Relaxed point defects in ZrGa3 (Pm-3m)

Each is one defect in a periodic cell, named by the atoms that it adds and removes. Nearby atoms may have rearranged, and its site needn't be the most stable one. Unless it was free, the lattice is the bulk crystal's, which may come from another functional.

One interstitial H atom (Ga6HZr2), relaxed in r2SCAN with the lattice free:
9
Lattice="-4.128 -4.128 0 0 4.128 -4.128 0 -4.128 -4.128" pbc="T T T"
Zr -4.123 -4.121 -8.24
Ga -2.059 -2.057 -8.214
Ga -2.059 -4.095 -6.176
Ga -4.098 -2.057 -6.176
H -2.059 -2.057 -6.176
Ga -0.021 -2.057 -6.176
Ga -2.059 -0.019 -6.176
Zr -4.123 -4.121 -4.112
Ga -2.059 -2.057 -4.138
